Relaxed point defects in ScSbSe3 (R3m)

Each is one defect in a periodic cell, named by the atoms that it adds and removes. Nearby atoms may have rearranged, and its site needn't be the most stable one. Unless it was free, the lattice is the bulk crystal's, which may come from another functional.

One Se vacancy (Sb10Sc10Se29, charge +2), relaxed in r2SCAN+rVV10:
49
Lattice="9.8387 -3.4082 0 -3.9355 2.2721 -9.5003 0 13.6328 0" pbc="T T T"
Sc 5.899 5.614 -9.455
Sc -0.001 9.094 -9.482
Sc 3.911 9.13 -9.467
Sc -2.053 12.438 -9.462
Sc 2.015 12.492 -9.459
Sc 5.885 12.497 -9.462
Sc 0.122 2.255 -9.411
Sc 3.978 2.253 -9.422
Sc 1.915 5.613 -9.45
Sc -1.994 5.715 -9.445
Se 1.977 7.915 -8.18
Se 5.849 7.91 -8.159
Se -0.01 11.389 -8.186
Se -1.932 14.755 -8.234
Se 2.008 1.104 -8.078
Se 5.928 1.096 -8.079
Se -0.062 4.511 -8.121
Se 3.915 4.528 -8.102
Se -1.956 7.967 -8.109
Se 3.937 11.324 -8.098
Se 3.916 6.826 -5.263
Se 1.961 10.228 -5.298
Se -1.967 10.294 -5.262
Se 3.985 -0.035 -5.194
Se 2.002 3.386 -5.18
Se 5.957 3.451 -5.221
Se -0.023 6.844 -5.215
Se 5.903 10.269 -5.2
Se 0.038 13.679 -5.231
Sb 1.955 12.485 -3.756
Sb 0.062 2.244 -3.657
Sb 4.004 2.279 -3.667
Sb 7.903 2.367 -3.683
Sb 5.878 5.736 -3.711
Sb 3.894 9.047 -3.726
Sb 7.855 9.098 -3.661
Sb -0.006 9.151 -3.726
Sb 5.879 -1.176 -3.624
Sb 1.96 5.665 -3.642
Se 1.762 1.255 -1.818
Se 7.856 4.318 -1.804
Se 4.137 11.495 -1.798
Se 3.921 4.549 -1.669
Se 5.932 7.949 -1.669
Se 1.982 7.978 -1.67
Se -0.009 11.326 -1.662
Se 7.892 -2.281 -1.605
Se 5.891 1.115 -1.607
Se 0.016 4.552 -1.621

One Se vacancy (Sb10Sc10Se29, charge -2), loosely relaxed in r2SCAN+rVV10:
49
Lattice="9.8387 -3.4082 0 -3.9355 2.2721 -9.5003 0 13.6328 0" pbc="T T T"
Sc 4.032 2.258 -9.476
Sc -3.926 9.11 -9.495
Sc 0.017 9.097 -9.462
Sc 3.947 9.081 -9.486
Sc -0.095 2.184 -9.412
Sc -1.902 5.658 -9.438
Sc -1.979 12.497 -9.417
Sc 1.952 12.494 -9.443
Sc 5.898 12.488 -9.441
Se 1.999 1.183 -8.171
Se 0.13 4.508 -8.21
Se 3.94 4.54 -8.198
Se -1.956 7.943 -8.12
Se 1.984 7.938 -8.136
Se 5.889 7.923 -8.096
Se -0.003 11.342 -8.082
Se 3.928 11.355 -8.096
Se 5.963 1.116 -8.048
Se -1.993 14.762 -8.006
Se 5.952 10.218 -5.269
Se 3.847 0.071 -5.245
Se 1.861 3.524 -5.211
Se 5.737 3.556 -5.248
Se 0.051 6.889 -5.225
Se 3.957 6.908 -5.204
Se -1.939 10.216 -5.242
Se 2.009 10.298 -5.205
Se -0.021 13.691 -5.165
Sb 7.615 1.044 -4.413
Sb 5.823 -1.082 -3.776
Sb 3.886 2.407 -3.754
Sb 5.89 5.635 -3.684
Sb 1.882 5.79 -3.724
Sb -0.015 9.024 -3.725
Sb 3.954 9.139 -3.689
Sb 7.893 9.097 -3.692
Sb 1.91 12.574 -3.64
Sb -0.156 2.512 -3.536
Se 6.327 1.207 -1.974
Se 7.892 -2.287 -1.598
Se 0.139 4.489 -1.555
Se 3.978 4.563 -1.643
Se 7.921 4.59 -1.639
Se 1.982 7.987 -1.609
Se 5.897 7.993 -1.592
Se -0.001 11.389 -1.59
Se 2.025 1.092 -1.54
Se 3.865 11.344 -1.519
Sc 5.981 3.476 -0.058

One Se vacancy (Sb10Sc10Se29, charge -3, atomic moments summing to 0.5 μB), loosely relaxed in r2SCAN+rVV10:
49
Lattice="9.8387 -3.4082 0 -3.9355 2.2721 -9.5003 0 13.6328 0" pbc="T T T"
Sc 5.913 -1.117 -9.451
Sc 0.022 2.323 -9.464
Sc -2.015 5.711 -9.493
Sc 1.992 5.711 -9.488
Sc 5.884 5.697 -9.494
Sc 3.942 9.078 -9.458
Sc 0.009 9.105 -9.44
Sc -1.963 12.541 -9.415
Sc 1.97 12.522 -9.439
Se 1.977 1.157 -8.093
Se 5.862 1.164 -8.112
Se -0.002 4.6 -8.119
Se 3.936 4.56 -8.129
Se 5.905 7.949 -8.095
Se -1.984 7.963 -8.116
Se 1.965 7.969 -8.1
Se -0.006 11.365 -8.083
Se 3.933 11.369 -8.095
Se -1.962 14.812 -8.046
Sb -1.966 3.781 -5.422
Se 3.916 0.082 -5.204
Se 1.998 3.507 -5.218
Se 0.026 6.892 -5.178
Se 3.969 6.907 -5.179
Se -1.944 10.226 -5.207
Se 2.01 10.304 -5.158
Se 5.954 10.276 -5.199
Se 0.017 13.658 -5.189
Se 5.921 3.437 -5.115
Sb -0.064 2.453 -3.753
Sb 5.976 -0.972 -3.749
Sb 4.01 2.366 -3.668
Sb 5.915 5.604 -3.669
Sb 1.87 5.773 -3.711
Sb -0.035 9.002 -3.678
Sb 7.887 9.129 -3.65
Sb 3.964 9.148 -3.638
Sb 1.973 12.561 -3.594
Se 7.864 -2.258 -1.611
Se 5.891 1.171 -1.607
Se 0.003 4.56 -1.624
Se 3.953 4.574 -1.605
Se 7.879 4.594 -1.606
Se 1.975 7.989 -1.6
Se 5.902 7.997 -1.581
Se 0.003 11.408 -1.577
Se 1.99 1.13 -1.536
Se 3.89 11.373 -1.535
Sc 7.841 0.046 -0.007

One Sc vacancy (Sb10Sc9Se30, charge -3), loosely relaxed in r2SCAN+rVV10:
49
Lattice="9.8387 -3.4082 0 -3.9355 2.2721 -9.5003 0 13.6328 0" pbc="T T T"
Sc 3.993 2.229 -9.451
Sc -2.04 5.645 -9.453
Sc 1.935 5.658 -9.495
Sc 5.89 5.69 -9.481
Sc -0.006 9.074 -9.48
Sc -0.045 2.203 -9.441
Sc 3.922 9.143 -9.445
Sc 2.033 12.432 -9.425
Sc -1.96 12.55 -9.441
Se 5.901 1.135 -8.181
Se -0.021 4.514 -8.155
Se 3.916 4.547 -8.152
Se -1.978 7.959 -8.157
Se -1.934 14.726 -8.157
Se 1.982 1.111 -8.15
Se 1.943 7.914 -8.147
Se 5.89 7.937 -8.136
Se -0.013 11.324 -8.139
Se 3.893 11.303 -8.123
Se 5.986 3.477 -5.305
Se 0.028 6.784 -5.255
Se 3.959 6.834 -5.261
Se 3.888 0.06 -5.231
Se -1.968 3.398 -5.248
Se 1.966 3.403 -5.211
Se -1.913 10.277 -5.195
Se 1.98 10.265 -5.219
Se 5.936 10.251 -5.223
Se 0.001 13.656 -5.211
Sb 7.866 2.304 -3.767
Sb 5.9 5.632 -3.721
Sb 1.924 5.682 -3.718
Sb 3.945 9.102 -3.706
Sb 1.987 12.54 -3.655
Sb 5.963 -1.154 -3.579
Sb 3.859 2.195 -3.584
Sb -0.03 2.265 -3.643
Sb 7.881 9.104 -3.619
Sb 0.016 9.213 -3.543
Se 2.036 1.178 -1.754
Se 7.806 -2.219 -1.736
Se 7.855 4.536 -1.65
Se 0.011 4.568 -1.672
Se -0.004 11.311 -1.71
Se 3.948 11.337 -1.656
Se 5.904 1.122 -1.64
Se 3.946 4.56 -1.644
Se 1.969 7.955 -1.643
Se 5.892 7.958 -1.649

One Sb vacancy (Sb9Sc10Se30, charge -3), relaxed in r2SCAN+rVV10:
49
Lattice="9.8387 -3.4082 0 -3.9355 2.2721 -9.5003 0 13.6328 0" pbc="T T T"
Sc -1.962 5.656 -9.479
Sc -3.924 9.096 -9.472
Sc 0.002 9.075 -9.463
Sc 3.965 9.073 -9.461
Sc -1.943 12.521 -9.485
Sc 5.862 12.493 -9.492
Se 1.953 1.125 -8.173
Se 5.89 1.127 -8.137
Se 0.003 4.525 -8.146
Se 3.942 4.512 -8.142
Se -1.972 7.92 -8.124
Se 1.969 7.923 -8.132
Se 5.916 7.931 -8.113
Se 0.01 11.346 -8.118
Se 3.917 11.35 -8.119
Se -1.978 14.782 -8.131
Se 3.943 0.003 -5.173
Se -1.975 3.435 -5.213
Se 5.919 3.372 -5.242
Se 1.984 3.451 -5.23
Se 3.978 6.815 -5.215
Se 0.054 6.858 -5.214
Se -1.938 10.211 -5.211
Se 2.016 10.27 -5.235
Se -0.044 13.682 -5.248
Se 5.914 10.306 -5.128
Sb -0.129 2.322 -3.756
Sb 3.915 2.144 -3.713
Sb 7.837 2.142 -3.722
Sb 5.921 5.645 -3.687
Sb 1.99 5.683 -3.687
Sb 0.021 9.102 -3.654
Sb 4.044 9.195 -3.707
Sb 7.787 9.195 -3.703
Sb 2.049 12.567 -3.725
Se 7.883 -2.298 -1.64
Se 1.976 1.134 -1.647
Se 5.91 1.144 -1.647
Se 0.005 4.542 -1.641
Se 3.94 4.562 -1.618
Se 7.888 4.567 -1.629
Se 1.961 7.939 -1.604
Se 5.898 7.937 -1.643
Se 0 11.341 -1.591
Se 3.92 11.352 -1.638
Sc 3.924 -0.01 -0.019
Sc 7.849 -0.017 -0.026
Sc 5.914 3.362 -0.003
Sc 5.897 10.227 -0.013

One interstitial Se atom (Sb10Sc10Se31, charge -2), loosely relaxed in r2SCAN+rVV10:
51
Lattice="9.8387 -3.4082 0 -3.9355 2.2721 -9.5003 0 13.6328 0" pbc="T T T"
Sc 3.986 2.234 -9.456
Sc -3.903 9.183 -9.476
Sc 5.924 -1.13 -9.407
Sc 0.049 2.243 -9.424
Sc 1.966 5.63 -9.395
Sc -1.972 5.698 -9.359
Sc -0.081 9.13 -9.36
Sc 1.984 12.481 -9.443
Sc -1.849 12.606 -9.416
Se 5.939 8.159 -8.27
Se 1.995 1.092 -8.106
Se 4.014 4.511 -8.052
Se 2.005 8.009 -8.053
Se 3.939 11.354 -8.086
Se 5.895 1.114 -8.026
Se 0.011 4.479 -7.978
Se -2.05 7.987 -8.044
Se 0.052 11.396 -8.011
Se -1.939 14.837 -8.038
Sb 2.33 5.854 -5.972
Se 4.826 7.188 -5.76
Se 1.97 3.073 -5.276
Se -0.285 6.967 -5.281
Se 1.972 10.2 -5.204
Se 5.946 10.329 -5.155
Se 3.986 -0.004 -5.125
Se 5.84 3.38 -5.114
Se -1.904 3.462 -5.144
Se -1.877 10.225 -5.062
Se 0.006 13.643 -5.112
Sb 3.827 8.758 -3.798
Sb 5.508 5.681 -3.662
Sb 5.941 -1.161 -3.616
Sb 0.029 2.329 -3.596
Sb 3.889 2.267 -3.593
Sb 7.91 2.3 -3.568
Sb -0.009 9.023 -3.621
Sb 7.86 9.069 -3.634
Sb 1.974 12.44 -3.601
Se 2.743 6.133 -3.466
Se 7.897 -2.276 -1.565
Se 7.853 4.551 -1.571
Se 5.847 7.926 -1.558
Se 0.022 11.424 -1.629
Se 3.981 11.384 -1.609
Se 1.981 1.13 -1.541
Se 5.938 1.145 -1.524
Se 0.013 4.579 -1.534
Se 3.993 4.409 -1.296
Se 1.971 8.117 -1.338
Sc 7.872 6.876 -0.025

One interstitial Sc atom (Sb10Sc11Se30, charge +3), loosely relaxed in r2SCAN+rVV10:
51
Lattice="9.8387 -3.4082 0 -3.9355 2.2721 -9.5003 0 13.6328 0" pbc="T T T"
Sc 5.856 -1.11 -9.463
Sc -1.981 5.629 -9.454
Sc 1.979 5.684 -9.459
Sc -0.031 8.986 -9.46
Sc 3.875 9.114 -9.469
Sc 2.014 12.541 -9.463
Sc 3.941 2.272 -9.414
Se 5.987 7.969 -8.211
Se -0.084 11.376 -8.201
Se -1.957 14.668 -8.202
Se 1.946 1.129 -8.102
Se 5.904 1.104 -8.082
Se 0.007 4.508 -8.136
Se 3.94 4.544 -8.11
Se -1.988 7.919 -8.117
Se 1.957 7.941 -8.1
Se 3.919 11.356 -8.102
Sc -1.975 12.485 -6.725
Se 3.973 0.029 -5.262
Se 1.959 3.399 -5.277
Se -1.932 3.491 -5.253
Se 3.944 6.777 -5.254
Se -0.001 6.852 -5.294
Se 2.013 10.216 -5.263
Se 5.896 3.446 -5.227
Se 5.958 10.221 -5.133
Se -1.975 10.269 -5.113
Se -0.019 13.643 -5.148
Sb 1.926 5.636 -3.764
Sb 5.951 -0.977 -3.681
Sb 3.903 2.253 -3.702
Sb 7.876 2.343 -3.697
Sb -0.012 2.358 -3.663
Sb 3.891 9.002 -3.7
Sb 0.05 9.053 -3.708
Sb 2.037 12.454 -3.695
Sb 5.797 5.617 -3.608
Sb 7.825 9.107 -3.389
Se 5.926 1.124 -1.672
Se 0.001 4.51 -1.653
Se 3.939 4.543 -1.663
Se 1.973 7.894 -1.719
Se -0.025 11.38 -1.66
Se 3.987 11.38 -1.727
Se 7.867 -2.235 -1.614
Se 1.956 1.11 -1.634
Se 7.896 4.559 -1.616
Se 5.867 7.964 -1.587
Sc 1.995 10.218 -0.363
Sc 3.996 0.023 -0.015
Sc 9.832 3.32 -0.002

One interstitial Sc atom (Sb10Sc11Se30, charge +2, atomic moments summing to 0.7 μB), relaxed in r2SCAN+rVV10:
51
Lattice="9.8387 -3.4082 0 -3.9355 2.2721 -9.5003 0 13.6328 0" pbc="T T T"
Sc 5.858 -1.123 -9.48
Sc -1.979 5.631 -9.457
Sc 5.892 5.616 -9.487
Sc 1.979 5.679 -9.458
Sc -0.021 9.011 -9.464
Sc 3.883 9.111 -9.475
Sc 2.005 12.529 -9.477
Sc 3.942 2.26 -9.445
Se 5.941 7.956 -8.174
Se -0.051 11.366 -8.182
Se -1.962 14.726 -8.174
Se 1.952 1.127 -8.117
Se 5.9 1.108 -8.098
Se 0.008 4.517 -8.134
Se 3.934 4.525 -8.116
Se -1.987 7.921 -8.126
Se 1.956 7.938 -8.105
Se 3.921 11.355 -8.111
Sc -1.971 12.501 -6.699
Se 3.973 0.025 -5.25
Se 1.962 3.397 -5.27
Se 0.014 6.846 -5.278
Se 5.892 3.438 -5.221
Se -1.925 3.488 -5.245
Se 3.952 6.785 -5.242
Se -1.971 10.178 -5.162
Se 2.003 10.214 -5.239
Se 5.86 10.287 -5.194
Se 0.072 13.692 -5.186
Sb 1.938 5.645 -3.752
Sb 5.941 -1.018 -3.679
Sb 3.9 2.249 -3.698
Sb -0.004 2.341 -3.66
Sb 7.876 2.327 -3.69
Sb 3.901 9.012 -3.678
Sb 0.044 9.05 -3.682
Sb 2.033 12.454 -3.672
Sb 5.814 5.619 -3.606
Sb 7.835 9.089 -3.555
Se 5.922 1.13 -1.668
Se 3.94 4.544 -1.655
Se 1.971 7.907 -1.701
Se -0.039 11.39 -1.676
Se 3.974 11.38 -1.713
Se 7.865 -2.26 -1.632
Se 1.96 1.115 -1.637
Se 0.007 4.523 -1.65
Se 7.891 4.557 -1.614
Se 5.879 7.967 -1.594
Sc 1.979 10.227 -0.241
Sc 3.986 0.015 -0.008

One interstitial Sb atom (Sb11Sc10Se30, charge +3), loosely relaxed in r2SCAN+rVV10:
51
Lattice="9.8387 -3.4082 0 -3.9355 2.2721 -9.5003 0 13.6328 0" pbc="T T T"
Sc 5.828 -1.095 -9.362
Sc 0.104 2.313 -9.398
Sc 5.929 5.562 -9.379
Sc -0.038 8.945 -9.377
Sc 3.843 9.134 -9.377
Sc 2.028 12.582 -9.377
Sc 3.958 2.298 -9.296
Sc -1.964 5.62 -9.313
Sc 1.99 5.683 -9.324
Se 5.917 7.957 -8.14
Se -0.039 11.355 -8.145
Se -1.958 14.724 -8.136
Se 1.965 1.132 -7.979
Se 5.902 1.098 -7.962
Se 0.022 4.502 -7.987
Se 3.955 4.549 -7.969
Se -1.977 7.915 -7.973
Se 1.953 7.958 -7.986
Se 3.906 11.365 -8.006
Sb -1.968 12.476 -6.668
Se 1.975 3.405 -5.167
Se 0.018 6.835 -5.177
Se 3.977 0.033 -5.149
Se 5.902 3.431 -5.103
Se -1.912 3.47 -5.135
Se 3.964 6.782 -5.148
Se 1.962 10.238 -5.139
Se -1.999 10.171 -4.95
Se 5.851 10.312 -4.982
Se 0.073 13.691 -4.965
Sb 1.962 5.656 -3.661
Sb 5.936 -0.963 -3.565
Sb 3.901 2.256 -3.587
Sb 7.888 2.319 -3.584
Sb 0.027 9.024 -3.574
Sb 3.866 9.028 -3.611
Sb 2.046 12.482 -3.557
Sb 0.034 2.37 -3.537
Sb 5.818 5.589 -3.479
Sb 7.809 9.122 -3.282
Se 1.971 7.873 -1.588
Se -0.053 11.398 -1.585
Se 3.997 11.384 -1.602
Se 7.883 -2.237 -1.518
Se 1.988 1.111 -1.49
Se 5.942 1.154 -1.534
Se 0.008 4.514 -1.511
Se 3.931 4.512 -1.524
Se 7.888 4.554 -1.485
Se 5.858 7.965 -1.496
Sc 1.979 10.228 -0.296

One interstitial Sb atom (Sb11Sc10Se30, charge +2, atomic moments summing to 0.7 μB), relaxed in r2SCAN+rVV10:
51
Lattice="9.8387 -3.4082 0 -3.9355 2.2721 -9.5003 0 13.6328 0" pbc="T T T"
Sc 5.831 -1.091 -9.382
Sc 0.1 2.314 -9.407
Sc 5.912 5.576 -9.384
Sc -0.035 8.965 -9.385
Sc 3.844 9.127 -9.388
Sc 2.028 12.562 -9.383
Sc 3.953 2.289 -9.319
Sc -1.966 5.63 -9.323
Sc 1.984 5.681 -9.337
Se 5.792 7.891 -8.078
Se 0.08 11.288 -8.088
Se -1.96 14.872 -8.088
Se 1.966 1.132 -7.993
Se 5.895 1.116 -7.978
Se 0.021 4.52 -7.997
Se 3.941 4.534 -7.984
Se -1.978 7.918 -7.989
Se 1.948 7.95 -8.003
Se 3.926 11.363 -8.011
Sb -1.966 12.504 -6.805
Se 1.98 3.409 -5.168
Se 0.028 6.839 -5.166
Se 3.969 0.025 -5.139
Se 5.908 3.425 -5.114
Se -1.916 3.463 -5.131
Se 3.953 6.799 -5.128
Se 1.964 10.233 -5.117
Se -1.984 10.174 -4.97
Se 5.85 10.3 -4.992
Se 0.087 13.685 -4.972
Sb 5.922 -1.007 -3.567
Sb 3.904 2.258 -3.589
Sb 7.892 2.309 -3.588
Sb 1.964 5.656 -3.643
Sb 0.023 9.031 -3.553
Sb 3.863 9.044 -3.577
Sb 0.036 2.352 -3.541
Sb 5.838 5.594 -3.497
Sb 2.036 12.482 -3.53
Sb 7.828 9.099 -3.345
Se 1.97 7.886 -1.563
Se -0.043 11.395 -1.562
Se 3.992 11.379 -1.56
Se 7.882 -2.243 -1.535
Se 1.989 1.123 -1.508
Se 5.941 1.16 -1.541
Se 0.003 4.522 -1.515
Se 3.929 4.513 -1.529
Se 7.883 4.551 -1.5
Se 5.873 7.967 -1.526
Sc 1.967 10.213 -0.146

Se in place of one Sc atom (Sb10Sc9Se31, charge +1), loosely relaxed in r2SCAN+rVV10:
50
Lattice="9.8387 -3.4082 0 -3.9355 2.2721 -9.5003 0 13.6328 0" pbc="T T T"
Sc 1.981 5.701 -9.46
Sc 5.908 5.657 -9.468
Sc 0.01 9.092 -9.457
Se 5.886 -1.151 -9.273
Se 1.913 1.158 -8.157
Se 5.896 1.032 -8.119
Se -0.006 4.548 -8.129
Se 3.94 4.495 -8.127
Se -1.972 7.911 -8.121
Se 5.902 7.938 -8.125
Se 2.002 7.985 -8.119
Se 0.003 11.404 -8.131
Se 3.998 11.415 -8.111
Se -2.074 14.824 -8.127
Se -1.953 3.428 -5.253
Se 5.934 3.431 -5.278
Se 0.028 6.842 -5.261
Se 3.959 6.846 -5.26
Se 3.915 0.055 -5.234
Se 1.973 3.433 -5.244
Se 5.924 10.248 -5.213
Se -1.939 10.258 -5.232
Se 1.993 10.254 -5.236
Se -0.007 13.668 -5.218
Sb 5.907 -1.116 -3.677
Sb -0.017 2.29 -3.666
Sb 3.907 2.287 -3.674
Sb 7.88 2.292 -3.744
Sb 1.965 5.682 -3.716
Sb 5.908 5.688 -3.725
Sb 0 9.115 -3.666
Sb 3.928 9.087 -3.693
Sb 1.945 12.529 -3.678
Sb 7.869 9.104 -3.645
Se 7.79 -2.21 -1.695
Se 2.025 1.192 -1.709
Se 5.904 1.179 -1.66
Se 7.886 4.537 -1.659
Se 0.004 11.293 -1.673
Se 3.899 11.38 -1.652
Se 0.008 4.547 -1.647
Se 3.967 4.578 -1.637
Se 1.979 7.938 -1.638
Se 5.914 7.959 -1.635
Sc 7.81 0.016 -0.034
Sc 3.953 0.067 -0.04
Sc 2.035 3.433 -0.04
Sc 7.903 6.763 -0.033
Sc 1.938 10.159 -0.029
Sc 5.846 10.286 -0.045

Se in place of one Sc atom (Sb10Sc9Se31, charge -1), relaxed in r2SCAN+rVV10:
50
Lattice="9.8387 -3.4082 0 -3.9355 2.2721 -9.5003 0 13.6328 0" pbc="T T T"
Se 5.899 -1.139 -8.234
Se 1.965 1.127 -8.181
Se -0.019 4.519 -8.171
Se 3.92 4.529 -8.171
Se 1.966 7.935 -8.155
Se 5.896 7.927 -8.158
Se -1.958 7.953 -8.168
Se -0.01 11.362 -8.169
Se 5.902 1.391 -8.052
Se 3.695 11.197 -8.02
Se -1.764 14.61 -8.037
Se 5.972 3.485 -5.31
Se 0.027 6.787 -5.293
Se 3.962 6.837 -5.296
Se 3.881 0.058 -5.235
Se -1.957 3.399 -5.245
Se 1.963 3.399 -5.243
Se 1.952 10.25 -5.215
Se 5.932 10.231 -5.221
Se -1.912 10.272 -5.226
Se 0.011 13.648 -5.208
Sb 7.881 2.309 -3.811
Sb 1.927 5.667 -3.762
Sb 5.911 5.66 -3.763
Sb -0.027 2.265 -3.652
Sb 3.937 9.077 -3.727
Sb 1.972 12.531 -3.674
Sb 5.939 -1.156 -3.622
Sb 3.86 2.229 -3.635
Sb 7.881 9.095 -3.641
Sb 0.006 9.182 -3.581
Se 7.805 -2.218 -1.731
Se 5.9 1.141 -1.67
Se 2.032 1.171 -1.738
Se 7.86 4.517 -1.668
Se 0.015 4.553 -1.691
Se 3.959 4.567 -1.664
Se 1.972 7.931 -1.667
Se 5.904 7.966 -1.669
Se -0.006 11.298 -1.697
Se 3.923 11.35 -1.68
Sc 3.953 0.006 -0.038
Sc 7.836 0.008 -0.048
Sc 2.005 3.431 -0.048
Sc 5.886 3.406 -0.009
Sc 9.834 3.392 -0.004
Sc 3.948 6.808 -0.004
Sc 7.877 6.765 -0.044
Sc 1.947 10.168 -0.046
Sc 5.883 10.228 -0.037

Se in place of one Sc atom (Sb10Sc9Se31, charge -3), relaxed in r2SCAN+rVV10:
50
Lattice="9.8387 -3.4082 0 -3.9355 2.2721 -9.5003 0 13.6328 0" pbc="T T T"
Sc 4.081 2.142 -9.454
Sc -0.001 2.163 -9.48
Sc 5.889 5.666 -9.491
Sc 3.91 9.103 -9.465
Sc 1.991 12.397 -9.454
Sc -1.967 12.508 -9.479
Sc -2.094 5.555 -9.439
Se 5.94 0.16 -9.116
Se 2.025 1.074 -8.185
Se -0.045 4.462 -8.176
Se 3.885 4.549 -8.196
Se 1.925 7.867 -8.18
Se 5.884 7.919 -8.154
Se -1.955 7.966 -8.195
Se -0.028 11.277 -8.169
Se 3.804 11.223 -8.101
Se -1.822 14.628 -8.13
Se 5.904 1.822 -7.479
Se 3.803 0.004 -5.332
Se 0.041 6.76 -5.256
Se 3.962 6.81 -5.282
Se 1.96 10.195 -5.274
Se 5.919 10.218 -5.277
Se -0.019 13.633 -5.265
Se -1.951 3.382 -5.25
Se 1.974 3.379 -5.239
Se 6.057 3.625 -5.231
Se -1.913 10.275 -5.22
Sb 3.893 2.134 -3.674
Sb -0.029 2.241 -3.681
Sb 7.88 2.307 -3.748
Sb 1.964 5.653 -3.735
Sb 5.928 5.729 -3.675
Sb 3.928 9.085 -3.743
Sb 7.883 9.102 -3.672
Sb 1.972 12.488 -3.747
Sb 5.921 -1.187 -3.649
Sb 0.016 9.187 -3.561
Se 7.679 -2.226 -1.869
Se 2.151 1.14 -1.89
Se 0.014 4.537 -1.659
Se 3.921 4.505 -1.67
Se 7.85 4.512 -1.669
Se 1.959 7.926 -1.682
Se 5.893 7.957 -1.656
Se -0.019 11.306 -1.711
Se 3.938 11.305 -1.688
Se 5.939 1.073 -1.65
Sc 5.843 3.34 -0.038
Sc 3.934 6.756 -0.032

Se in place of one Sc atom (Sb10Sc9Se31, charge -5), loosely relaxed in r2SCAN+rVV10:
50
Lattice="9.8387 -3.4082 0 -3.9355 2.2721 -9.5003 0 13.6328 0" pbc="T T T"
Sc 1.903 5.579 -9.473
Sc 0.02 2.142 -9.442
Sc 4.087 2.138 -9.422
Sc -2.122 5.558 -9.279
Se 5.943 0.147 -9.07
Se 5.902 7.952 -8.275
Se 2.036 1.03 -8.16
Se 3.898 4.569 -8.152
Se 1.908 7.89 -8.215
Se -0.018 11.299 -8.206
Se -0.035 4.407 -8.065
Se -2.037 8.028 -8.132
Se 3.791 11.195 -8.143
Se -1.818 14.592 -8.132
Se 5.852 1.786 -7.393
Se 3.973 7.221 -5.665
Se 3.84 -0.008 -5.267
Se -1.829 10.336 -5.31
Se 1.932 10.257 -5.313
Se 5.971 10.32 -5.299
Se 2.081 3.307 -5.193
Se -1.876 3.376 -5.205
Se 5.953 3.565 -5.246
Se 0.017 6.803 -5.245
Se 0.016 13.665 -5.204
Sb 5.371 5.743 -3.914
Sb 3.919 9.147 -3.891
Sb 7.961 2.405 -3.753
Sb 2.493 5.462 -3.667
Sb 7.894 8.986 -3.706
Sb -0.06 9.105 -3.712
Sb 1.962 12.497 -3.667
Sb 6.001 -1.189 -3.622
Sb 3.957 2.08 -3.597
Sb 0.014 2.257 -3.622
Se 7.716 -2.233 -1.844
Se 2.152 1.091 -1.833
Se 7.796 4.495 -1.697
Se 1.981 7.915 -1.704
Se 5.847 7.929 -1.68
Se -0.031 11.33 -1.737
Se 3.969 11.341 -1.685
Se 5.951 1.07 -1.553
Se 0.002 4.515 -1.588
Se 3.746 4.363 -1.365
Sc 9.799 3.411 -0.07
Sc 7.815 6.832 -0.065
Sc 1.992 10.236 -0.062
Sc 3.861 6.767 -0.014
Sc 5.933 10.106 -0.009

Se in place of one Sb atom (Sb9Sc10Se31, charge +1), loosely relaxed in r2SCAN+rVV10:
50
Lattice="9.8387 -3.4082 0 -3.9355 2.2721 -9.5003 0 13.6328 0" pbc="T T T"
Sc 0.016 2.257 -9.468
Sc 3.932 2.259 -9.481
Sc -1.977 5.679 -9.459
Sc 1.952 5.653 -9.474
Sc 5.893 5.67 -9.461
Sc 0.003 9.077 -9.471
Sc 3.915 9.077 -9.467
Sc -1.95 12.482 -9.491
Sc 1.973 12.485 -9.483
Sc 5.904 12.489 -9.481
Se -1.966 14.741 -8.157
Se 1.976 1.103 -8.11
Se 5.886 1.116 -8.14
Se -0.021 4.514 -8.117
Se 3.924 4.522 -8.138
Se -1.973 7.95 -8.131
Se 1.958 7.92 -8.134
Se 5.901 7.961 -8.133
Se 3.931 11.346 -8.149
Se 0 11.351 -8.144
Se -1.953 10.274 -5.251
Se 4.042 -0.021 -5.216
Se -2.064 3.335 -5.201
Se 1.974 3.409 -5.231
Se 5.913 3.429 -5.217
Se -0.016 6.808 -5.243
Se 3.952 6.863 -5.24
Se 1.992 10.234 -5.231
Se 5.95 10.371 -5.215
Se 0.048 13.644 -5.211
Se 5.937 -1.172 -3.881
Sb 3.949 2.289 -3.651
Sb 1.947 5.669 -3.71
Sb 5.89 5.713 -3.697
Sb -0.019 9.076 -3.721
Sb 2.002 12.469 -3.65
Sb 0.013 2.233 -3.627
Sb 7.831 2.289 -3.615
Sb 3.901 9.095 -3.625
Sb 7.911 9.094 -3.646
Se 7.844 -2.251 -1.694
Se 1.955 1.143 -1.656
Se 5.892 1.092 -1.687
Se 3.938 4.53 -1.663
Se 7.876 4.519 -1.665
Se 5.914 7.948 -1.655
Se 1.991 7.97 -1.678
Se -0.004 11.373 -1.683
Se 3.984 11.389 -1.696
Se 0.01 4.558 -1.649
